Relaxed structures from a DFT study of gaseous CuBr; name: copper monobromide

They can include metastable forms and fragments. An ion may have rearranged or come apart. Learned potentials proposed many of the starting structures.

The neutral form of CuBr (1 Br and 1 Cu atoms, singlet), relaxed in ωB97X-D3(BJ):
2
pbc="F F F"
Cu -0.023 -0.401 -1.029
Br 0.023 0.401 1.029

The cation of CuBr (1 Br and 1 Cu atoms, charge +1, doublet), relaxed in ωB97X-D3(BJ):
2
pbc="F F F"
Cu -0.001 -0.427 -1.049
Br 0.001 0.427 1.049

The anion of CuBr (1 Br and 1 Cu atoms, charge -1, doublet), relaxed in ωB97X-D3(BJ):
2
pbc="F F F"
Cu -0.001 -0.444 -1.09
Br 0.001 0.444 1.09
